Relaxed structures: amorphous Si78H22 at 2.163 g/cm³

A learned potential made each cell by melting and quenching, and DFT then relaxed it at 0 K.

A cell of the glass, at a fixed density (H26Si92), relaxed in r2SCAN+rVV10:
118
Lattice="12.607 0 0 0 12.607 0 0 0 12.607" pbc="T T T"
Si 6.36 1.023 0.134
H 10.212 7.414 0.313
Si 8.685 1.372 0.39
Si 7.401 5.733 0.476
H 0.113 3.256 0.987
Si 0.41 10.73 1.04
Si 7.581 7.983 1.232
Si 5.777 9.474 1.164
Si 2.844 1.946 1.406
Si 9.624 11.895 1.354
H 7.754 4.704 1.48
Si 11.387 0.993 1.554
H 10.132 4.13 1.604
Si 1.83 5.95 1.712
Si 2.644 11.013 1.678
Si 1.284 3.691 1.81
Si 9.839 2.706 1.88
Si 4.111 5.753 1.919
Si 5.123 1.835 1.957
H 10.725 9.013 2.403
Si 11.183 10.433 2.51
Si 2.201 0.374 2.938
Si 4.233 9.678 2.875
Si 5.03 3.892 3
H 9.398 2.567 3.29
Si 8.122 12.139 3.268
H 8.307 4.395 3.426
H 12.252 7.633 3.375
Si 12.558 0.582 3.504
Si 8.191 8.13 3.472
Si 0.761 6.665 3.604
Si 4.421 7.429 3.561
Si 5.781 0.369 3.777
H 9.492 7.482 3.824
H 1.879 10.059 3.811
Si 0.528 4.348 3.981
Si 6.961 4.673 3.959
H 10.105 5.128 4.013
H 12.365 1.884 4.195
Si 6.524 6.889 4.478
Si 8.137 10.198 4.601
Si 11.846 11.238 4.595
Si 4.654 11.044 4.736
Si 3.496 1.002 4.755
Si 11.028 4.428 4.947
Si 2.612 6.999 4.955
Si 9.061 0.749 5.122
Si 1.355 10.438 5.163
Si 3.99 3.262 5.286
H 9.419 10.062 5.363
Si 2.22 4.779 5.576
Si 6.857 1.249 5.7
Si 6.312 3.516 5.825
H 0.406 1.439 5.983
Si 10.105 2.641 6.131
Si 2.847 11.915 6.133
Si 6.365 10.458 6.155
H 11.292 8.911 6.334
Si 10.556 12.016 6.337
Si 1.867 8.57 6.47
Si 11.563 5.713 6.787
Si 6.959 7.004 6.757
H 8.364 7.533 6.837
Si 11.873 1.252 6.931
Si 12.248 7.923 6.922
Si 6.24 12.431 7.417
Si 0.957 4.8 7.557
Si 6.886 4.831 7.646
Si 3.766 2.856 7.729
Si 5.812 8.823 7.698
H 10.452 5.713 7.779
H 9.174 9.553 7.845
Si 8.732 3.399 7.957
Si 3.498 8.854 8.167
Si 9.736 10.892 8.194
Si 2.54 12.309 8.459
Si 4.578 0.879 8.75
Si 0.551 1.015 8.816
Si 1.686 2.996 8.785
H 9.75 4.112 8.775
Si 4.847 4.688 8.751
Si 7.929 12.164 8.956
Si 3.77 6.746 9.107
H 9.644 7.658 9.084
Si 12.5 7.812 9.197
Si 1.555 6.229 9.273
Si 8.059 1.795 9.54
Si 2.626 10.431 9.79
Si 6.742 8.711 9.87
H 11.429 7.143 9.989
H 11.478 4.481 10.079
Si 11.013 10.974 10.14
Si 8.655 7.46 10.169
Si 0.413 9.762 10.216
H 7.542 4.422 10.354
Si 11.654 0.524 10.531
Si 5.884 1.851 10.569
Si 7.359 10.807 10.787
Si 4.697 3.841 10.923
Si 5.025 7.466 10.927
Si 9.833 1.94 11.02
Si 2.397 3.273 11.01
Si 8.501 5.33 11.055
Si 10.513 4.158 11.169
Si 1.468 5.44 11.41
Si 2.355 1.073 11.932
H 0.082 5.456 11.936
Si 9.476 10.606 11.925
Si 3.467 11.16 11.956
Si 9.242 8.348 12.272
Si 0.394 8.848 12.314
Si 5.215 5.602 12.414
Si 3.964 8.826 12.408
Si 5.785 11.393 12.389
Si 0.211 0.253 12.504
H 11.174 4.403 12.467
H 11.758 8.073 12.473
Si 2.144 7.388 12.585

A cell of the glass, at a fixed density (H26Si92), relaxed in r2SCAN+rVV10:
118
Lattice="12.607 0 0 0 12.607 0 0 0 12.607" pbc="T T T"
H 2.003 8.491 0.078
Si 7.884 10.862 0.056
Si 9.852 7.572 0.218
Si 11.716 10.842 0.244
Si 9.78 12.188 0.182
Si 2.84 11.827 0.435
Si 0.652 1.895 0.476
Si 4.448 6.249 0.522
Si 6.716 6.034 1.046
Si 5.9 11.198 1.185
Si 2.568 2.85 1.337
Si 8.695 9.166 1.395
Si 0.349 6.406 1.615
H 3.612 6.658 1.689
Si 5.766 0.866 1.752
Si 10.36 3.922 1.865
Si 6.637 3.956 2.027
Si 10.633 6.232 2.008
Si 12.341 2.802 2.423
Si 7.083 7.857 2.389
Si 9.745 12.507 2.436
Si 12.121 10.195 2.483
H 2.182 8.73 2.557
Si 3.73 1.435 2.81
Si 1.331 4.637 2.837
H 4.442 4.905 2.786
Si 2.69 11.967 2.778
Si 8.5 3.009 2.912
Si 0.762 8.321 2.851
Si 5.722 9.624 2.874
Si 7.726 0.846 3.006
Si 9.913 10.283 3.041
Si 11.587 0.921 3.512
Si 0.59 11.821 3.755
Si 3.48 4.881 3.927
Si 3.839 10.268 3.984
Si 7.051 4.24 4.354
Si 10.389 6.428 4.369
Si 7.258 8.844 4.493
Si 3.706 2.7 4.729
Si 0.074 5.59 4.716
Si 6.852 0.373 5.11
Si 0.837 7.751 5.1
Si 9.135 10.1 5.187
Si 2.952 8.584 5.401
Si 5.93 2.519 5.507
Si 4.085 6.565 5.51
Si 10.665 1.232 5.589
Si 8.886 4.996 5.561
Si 5.156 11.348 5.592
Si 10.145 8.183 5.961
Si 1.216 11.492 6.037
Si 6.193 7.486 6.076
Si 8.902 12.333 6.082
Si 1.829 2.443 6.166
Si 0.179 4.094 6.446
Si 10.406 3.394 6.454
Si 0.15 0.844 6.601
H 3.025 9.088 6.808
H 9.15 7.644 6.928
Si 3.37 12.133 6.865
Si 12.187 8.188 6.987
Si 5.756 9.573 7.049
Si 7.493 5.959 7.311
Si 3.521 5.916 7.721
Si 0.227 10.249 7.749
Si 3.37 1.678 7.81
Si 5.485 2.655 7.755
H 6.972 9.975 7.821
H 11.557 10.966 8.099
H 4.635 9.601 8.194
Si 1.356 4.965 8.271
H 11.013 5.632 8.323
Si 5.581 4.887 8.369
H 8.22 6.593 8.446
H 9.28 9.415 8.376
Si 8.757 12.583 8.366
Si 9.269 3.126 8.467
H 3.455 7.224 8.45
Si 12.222 6.47 8.598
Si 7.32 1.778 8.841
Si 3.496 10.856 8.813
Si 12.541 1.212 8.869
H 9.248 4.421 9.208
H 6.358 7.617 9.186
Si 8.993 10.525 9.329
Si 10.33 1.317 9.41
Si 1.073 3.103 9.696
Si 1.545 9.925 9.659
H 5.747 5.019 9.855
Si 2.711 1.46 10.01
H 11.991 7.012 9.957
Si 1.219 12.256 9.991
H 11.315 8.921 10.329
H 10.141 10.687 10.26
H 3.371 7.892 10.517
Si 5.06 11.437 10.455
Si 6.48 8.078 10.603
Si 7.101 10.293 10.576
H 8.228 5.612 10.763
H 7.677 3.807 11.011
Si 7.452 2.337 11.106
H 3.386 4.028 11.11
H 1.453 6.697 11.144
H 9.673 4.634 11.471
Si 4.197 0.703 11.629
Si 9.611 1.531 11.581
Si 4.389 7.982 11.597
Si 0.085 3.634 11.685
Si 7.962 6.684 11.757
Si 11.612 8.756 11.77
Si 10.456 3.602 12.179
Si 0.754 12.32 12.233
H 0.793 4.806 12.269
Si 0.938 7.544 12.251
Si 4.311 10.213 12.315
Si 3.98 4.029 12.486
Si 5.641 2.303 12.555

A cell of the glass, at a fixed density (H26Si92), relaxed in r2SCAN+rVV10:
118
Lattice="12.607 0 0 0 12.607 0 0 0 12.607" pbc="T T T"
Si 6.513 2.231 0.341
Si 10.533 8.129 0.488
Si 11.946 10.03 0.637
Si 1.51 3.459 0.747
Si 9.094 4.763 0.683
Si 2.461 6.913 0.688
Si 5.498 0.118 0.8
Si 5.837 9.17 0.809
Si 10.506 11.845 0.881
Si 11.289 5.944 0.95
Si 1.328 0.087 1.143
Si 4.359 5.573 1.249
Si 3.469 0.899 1.423
Si 12.588 1.953 1.561
Si 7.777 10.257 1.619
Si 2.556 8.946 1.823
Si 7.828 3.279 1.995
Si 1.018 10.617 2.135
Si 0.701 6.433 2.278
Si 3.049 4.056 2.413
Si 9.409 8.622 2.465
Si 6.555 11.902 2.695
Si 4.615 8.759 2.771
H 6.84 3.987 2.87
Si 5.599 6.652 2.935
Si 9.945 12.33 3.095
Si 9.199 1.956 3.323
Si 4.028 2.165 3.267
H 5.507 2.148 3.393
Si 7.844 7.235 3.416
H 7.142 0.4 3.499
Si 11.433 2.62 3.487
Si 0.853 8.392 3.515
Si 1.739 5.083 3.937
Si 5.053 10.707 3.968
H 2.229 0.087 4.137
Si 11.187 8.423 4.239
H 3.76 11.409 4.218
Si 1.003 11.857 4.156
Si 11.717 0.525 4.429
H 3.424 1.806 4.575
H 8.615 1.969 4.697
H 5.315 3.914 4.819
Si 12.336 4.293 4.805
H 9.014 4.413 4.809
Si 5.891 5.292 4.834
Si 9.229 10.906 4.816
Si 8.182 5.635 5.068
Si 7.882 8.898 5.212
Si 11.597 6.43 5.439
Si 1.94 8.656 5.607
H 8.611 11.991 5.653
H 11.257 0.444 5.859
H 6.511 0.487 6.01
Si 5.976 10.015 5.951
Si 11.046 10.034 5.963
Si 0.712 10.58 6.031
H 1.039 1.855 6.132
Si 2.683 5.398 6.073
H 12.526 3.719 6.172
Si 4.167 8.597 6.417
H 9.363 2.272 6.521
Si 4.772 6.369 6.519
H 10.58 6.427 6.544
H 3.14 0.811 6.577
H 2.599 3.998 6.594
Si 0.998 6.829 6.703
Si 8.293 7.242 6.946
Si 6.533 12.014 7.051
Si 1.842 1.203 7.198
H 9.98 4.417 7.376
H 4.526 2.648 7.549
H 12.324 2.482 7.79
Si 9.233 1.876 7.951
Si 1.038 11.77 7.962
Si 9.554 5.665 8.088
Si 10.166 10.503 8.132
Si 6.367 6.777 8.21
Si 8.631 12.239 8.211
H 2.118 2.153 8.309
H 3.585 5.657 8.675
Si 1.545 7.7 8.744
Si 3.601 8.845 8.678
Si 4.926 12.389 8.676
Si 5.142 2.146 8.817
Si 11.381 2.317 8.926
H 1.579 4.318 8.939
Si 3.024 11.073 8.877
Si 7.356 2.868 9.011
H 10.562 8.116 9.018
Si 9.138 8.662 9.032
Si 7.625 5.157 9.407
Si 11.936 11.23 9.492
Si 2.72 4.95 9.662
Si 5.772 8.552 9.678
Si 10.856 6.213 9.88
Si 6.048 10.961 10.14
Si 12.601 7.767 10.36
Si 11.992 0.694 10.492
Si 11.309 4.003 10.483
Si 7.999 12.215 10.505
Si 4.143 3.371 10.59
H 9.853 6.591 10.913
Si 7.828 1.895 11.059
Si 2.577 10.966 11.142
Si 1.667 6.36 11.191
Si 0.393 9.928 11.16
Si 1.511 0.409 11.441
Si 8.954 8.794 11.407
Si 7.4 5.573 11.74
Si 6.777 7.835 11.736
Si 9.706 3.019 11.862
Si 2.887 2.116 12.073
Si 0.161 4.813 12.076
Si 4.824 10.881 12.103
Si 8.792 10.954 12.246
Si 5.512 4.261 12.253
Si 11.061 1.29 12.56

A cell of the glass, at a fixed density (H26Si92), relaxed in r2SCAN+rVV10:
118
Lattice="12.607 0 0 0 12.607 0 0 0 12.607" pbc="T T T"
Si 6.941 5.377 0.123
Si 8.883 12.408 0.149
Si 2.084 7.479 0.207
Si 12.022 9.702 0.313
H 7.689 0.652 0.411
Si 11.152 5.87 0.375
Si 5.639 8.592 0.509
Si 5.241 10.868 0.591
H 6.65 2.524 0.748
Si 2.97 11.014 0.729
Si 0.097 0.439 0.764
H 2.536 12.408 1
Si 9.664 2.72 1.203
H 4.212 2.602 1.369
Si 1.61 4.005 1.538
Si 3.923 4.051 1.538
Si 11.115 7.901 1.465
Si 8.99 8.957 1.565
Si 11.788 11.275 1.937
Si 9.455 11.221 2.031
H 5.754 1.642 2.204
H 9.078 1.785 2.215
Si 10.745 4.499 2.226
Si 1.102 1.806 2.361
Si 6.991 6.088 2.401
Si 2.311 7.782 2.537
Si 7.047 8.413 2.715
Si 3.263 9.872 2.727
Si 5.595 10.29 2.846
Si 0.102 7.324 3.141
Si 0.332 4.95 3.182
Si 5.082 5.051 3.343
Si 8.988 5.39 3.474
Si 5.219 1.387 3.565
Si 2.918 0.838 3.761
Si 8.582 12.18 3.946
Si 12.11 1.202 4.016
Si 0.031 11.504 4.036
H 9.176 2.675 4.228
Si 3.39 6.47 4.168
Si 2.334 11.207 4.334
Si 6.262 12.073 4.255
H 8.473 4.313 4.357
Si 9.801 1.412 4.667
Si 5.436 3.345 4.92
Si 8.111 8.672 4.869
Si 9.736 7.015 4.983
H 10.949 3.932 5.128
Si 1.827 4.926 5.097
Si 12.019 7.338 5.346
Si 9.202 10.629 5.502
Si 11.492 10.82 5.918
Si 2.576 1.407 6.01
Si 3.964 7.869 6
Si 0.318 1.683 6.106
Si 3.433 3.5 6.143
H 8.444 3.547 6.301
Si 6.31 8.245 6.311
Si 2.5 9.748 6.255
Si 11.562 3.557 6.46
Si 5.859 12.275 6.521
Si 7.022 3.907 6.585
Si 0.212 9.088 6.628
Si 0.224 5.557 6.668
H 8.63 11.251 6.723
H 6.92 0.614 7.003
Si 10.119 1.673 7.034
Si 6.936 6.183 7.149
Si 9.185 6.562 7.133
H 6.168 10.93 7.098
Si 11.811 0.042 7.315
Si 3.82 0.197 7.575
H 9.943 9.645 7.722
H 9.916 5.381 8.004
Si 3.498 6.57 7.981
Si 4.108 4.305 8.25
H 7.869 10.818 8.192
H 0.304 2.877 8.27
Si 7.03 9.321 8.297
Si 3.196 10.664 8.325
Si 9.262 8.488 8.383
Si 1.264 6.383 8.618
H 4.177 1.137 8.686
Si 6.361 3.893 8.839
Si 0.228 8.467 8.865
Si 9.101 1.505 9.152
H 1.44 0.77 9.325
Si 10.054 4.22 9.302
Si 7.947 11.976 9.284
H 6.482 12.251 9.299
Si 6.555 6.162 9.44
Si 5.051 9.704 9.434
Si 0.246 12.46 9.417
Si 12.223 3.366 9.525
Si 4.622 7.452 9.784
Si 1.344 10.331 9.784
Si 10.83 8.034 10.001
H 11.271 10.967 10.09
Si 11.214 1.384 10.264
Si 7.262 2.37 10.421
Si 3.376 3.852 10.437
Si 1.232 4.791 10.376
H 6.256 1.306 10.746
H 5.175 10.44 10.721
H 3.318 2.391 10.756
Si 10.158 5.975 10.891
Si 10.633 10.054 11.098
Si 8.005 6.724 11.164
Si 8.455 10.782 11.189
Si 4.17 7.161 12.004
Si 1.569 9.671 12.045
Si 4.687 4.942 12.148
Si 7.731 8.806 12.147
H 0.885 0.051 12.159
H 6.095 11.771 12.369
Si 10.738 1.214 12.478
Si 0.791 5.517 12.504
Si 7.725 3.235 12.597

A cell of the glass, at a fixed density (H26Si93), relaxed in r2SCAN+rVV10:
119
Lattice="12.6521 0 0 0 12.6521 0 0 0 12.6521" pbc="T T T"
H 9.303 1.955 0.189
Si 1.606 4.834 0.296
H 9.429 8.579 0.302
Si 3.801 11.255 0.33
Si 2.981 2.135 0.514
H 9.448 5.292 0.532
Si 3.01 9.054 0.581
Si 5.375 5.298 0.711
H 7.905 6.718 0.682
Si 6.095 11.065 0.7
Si 8.49 1.034 1.022
Si 4.822 7.611 1.007
Si 0.578 11.85 1.242
H 8.167 4.186 1.301
Si 3.465 4.201 1.564
Si 9.555 11.68 1.638
Si 2.688 0.135 1.652
Si 12.366 4.654 1.721
Si 11.54 2.437 1.761
Si 1.069 9.594 1.793
Si 11.935 8.117 1.924
H 10.151 2.902 2.035
H 9.565 6.947 2.007
Si 7.221 4.941 2.178
H 10.781 9.001 2.3
Si 11.582 0.121 2.596
Si 7.476 10.699 2.617
Si 8.631 6.6 3.113
Si 8.209 1.536 3.276
H 5.379 2.611 3.311
Si 5.165 7.541 3.342
Si 12.172 6.385 3.548
Si 6.718 3.208 3.643
Si 7.293 8.5 3.621
Si 3.276 0.323 3.912
H 9.517 1.786 3.947
Si 3.174 4.36 3.913
Si 1.511 9.536 4.086
Si 7.264 12.319 4.285
Si 1.784 6.146 4.373
H 12.086 2.856 4.595
H 9.728 4.227 4.553
Si 3.169 8.048 4.587
Si 4.997 5.629 4.812
Si 10.167 5.635 4.807
Si 12.304 12.426 4.818
Si 2.537 2.311 4.988
Si 1.815 11.584 5.026
Si 12.347 8.537 5.293
Si 5.145 0.037 5.355
Si 0.228 1.937 5.479
Si 11.017 10.615 5.566
Si 6.568 4.127 5.734
Si 8.851 11.522 5.799
Si 7.214 8.226 5.949
H 7.84 4.826 6.098
H 10.068 8.202 6.211
H 9.56 1.974 6.449
Si 9.168 7.018 6.474
Si 5.191 7.201 6.547
Si 1.28 5.589 6.571
Si 11.785 4.728 6.727
Si 4.004 1.649 6.769
Si 3.288 8.652 7.105
Si 7.509 10.187 7.123
Si 9.09 0.75 7.167
Si 2.541 11.088 7.201
Si 5.665 11.584 7.364
Si 5.774 2.886 7.547
Si 0.975 7.77 7.469
Si 12.45 2.668 7.63
H 5.645 6.41 7.741
Si 11.257 10.597 7.863
Si 6.936 0.914 8.04
H 11.202 2.069 8.143
Si 0.776 10.027 8.2
Si 2.365 4.66 8.415
Si 2.832 0.515 8.602
Si 9.739 6.719 8.743
H 7.277 5.015 8.802
Si 10.329 12.474 8.885
Si 11.363 5.107 8.991
Si 1.613 2.545 9.167
Si 10.384 8.877 9.182
Si 6.035 4.361 9.318
Si 4.067 7.948 9.338
Si 8.167 9.621 9.262
Si 0.735 6.138 9.361
Si 4.121 5.632 9.542
H 11.269 0.683 9.643
Si 5.13 11.188 9.648
H 6.786 6.76 10.148
Si 5.984 9.087 10.067
Si 6.85 0.084 10.253
Si 8.802 11.546 10.359
H 4.489 1.498 10.527
Si 8.232 6.564 10.488
Si 1.153 10.079 10.458
H 9.307 3.258 10.556
Si 3.059 11.693 10.609
H 0.206 12.205 10.641
Si 10.709 3.713 10.818
H 8.345 5.191 11.037
H 3.719 5.365 10.977
Si 2.542 8.393 11.078
Si 11.544 9.355 11.188
Si 1.376 2.855 11.604
Si 6.164 3.873 11.599
Si 1.166 6.652 11.592
Si 4.88 1.96 11.903
Si 12.127 12.503 11.91
H 7.538 3.447 11.989
Si 11.883 2.134 12.091
Si 10.273 11.1 12.128
Si 11.764 7.372 12.379
Si 8.264 7.832 12.425
Si 6.284 8.98 12.375
Si 6.581 0.523 12.502
Si 10.811 5.248 12.627

A cell of the glass, at a fixed density (H26Si92), relaxed in r2SCAN+rVV10:
118
Lattice="12.607 0 0 0 12.607 0 0 0 12.607" pbc="T T T"
Si 6.409 9.019 0
Si 9.143 11.379 0.235
Si 0.297 11.023 0.414
Si 2.242 12.291 0.536
H 9.787 1.576 0.754
Si 4.242 9.274 0.795
Si 11.161 12.472 0.837
Si 1.662 1.918 0.944
H 1.915 6.751 0.9
Si 7.067 4.839 0.964
H 4.585 3.285 1.248
H 6.752 6.273 1.151
Si 9.702 7.684 1.205
Si 8.232 9.523 1.334
Si 11.39 4.36 1.44
H 5.475 1.25 1.541
Si 8.488 1.786 1.48
H 3.866 8.077 1.601
Si 9.058 4.052 1.791
Si 3.298 3.127 1.963
H 6.289 4.049 1.959
Si 3.801 11.24 1.959
H 2.661 4.475 2.1
H 8.941 6.722 2.09
H 11.683 5.627 2.188
H 6.856 11.948 2.157
H 4.725 5.642 2.252
Si 0.356 9.781 2.298
Si 5.58 0.06 2.425
Si 11.65 7.927 2.452
Si 12.59 2.716 2.578
Si 11.456 0.771 2.963
Si 9.182 0.907 3.527
Si 7.632 9.59 3.583
Si 4.804 6.055 3.674
Si 11.036 9.903 3.73
Si 3.473 10.256 4.039
Si 8.749 4.522 4.097
Si 9.139 11.264 4.067
Si 3.554 2.395 4.203
H 2.202 7.492 4.313
Si 3.633 7.944 4.294
Si 1.184 10.336 4.373
Si 12.291 6.881 4.482
Si 5.31 0.84 4.618
Si 0.276 12.436 4.623
Si 6.941 5.968 4.683
Si 8.457 7.809 4.827
Si 0.217 3.216 4.95
Si 10.145 6.182 5.011
Si 3.518 4.609 5.076
Si 8.796 2.482 5.273
Si 1.754 1.522 5.436
Si 1.212 5.302 5.393
Si 12.307 8.996 5.491
Si 6.183 9.656 5.465
Si 4.65 11.421 5.658
Si 6.761 1.681 6.249
Si 11.052 2.246 6.239
Si 4.849 7.815 6.256
Si 9.343 11.406 6.349
Si 11.482 12.518 6.483
Si 8.488 9.274 6.743
Si 6.216 5.858 6.89
Si 4.378 4.503 7.278
Si 9.883 6.083 7.303
Si 7.62 12.533 7.459
Si 2.722 1.44 7.661
Si 4.983 2.317 7.729
Si 1.164 6.063 7.662
Si 12.179 9.37 7.762
H 6.882 6.691 7.949
Si 4.051 10.928 7.867
Si 8.166 4.65 8.011
Si 3.641 8.663 8.017
Si 10.146 8.247 8.12
Si 9.717 2.886 8.317
Si 11.968 3.119 8.329
Si 11.73 5.391 8.415
H 6.155 8.353 8.396
Si 12.58 11.621 8.35
Si 1.409 8.192 8.48
Si 7.208 9.33 8.717
Si 2.7 4.845 8.88
Si 6.142 11.398 8.9
Si 2.299 12.09 8.854
Si 9.079 0.833 8.98
Si 1.56 2.814 9.176
H 7.933 5.047 9.444
Si 10.916 12.287 9.85
Si 5.624 2.071 9.989
Si 4.31 7.909 10.099
Si 8.986 8.651 10.067
H 5.765 7.784 10.317
H 10.012 4.273 10.53
Si 7.881 1.985 10.612
Si 10.941 5.439 10.611
Si 3.468 5.847 10.829
H 4.877 3.031 10.856
Si 1.108 8.294 10.87
Si 5.527 12.522 10.909
Si 10.13 10.422 10.952
H 8.486 3.256 11.09
Si 3.25 11.782 11.053
H 10.379 2.243 11.44
Si 0.799 2.548 11.443
Si 3.116 9.434 11.382
H 6.487 9.897 11.402
Si 11.467 1.224 11.532
H 4.569 5.059 11.454
H 8.197 6.054 11.603
Si 9.418 6.925 11.601
Si 11.892 9.265 11.925
Si 12.555 4.667 12.033
Si 1.593 6.339 12.105
H 6.67 4.375 12.218
H 6.552 7.615 12.166
Si 7.518 0.441 12.333
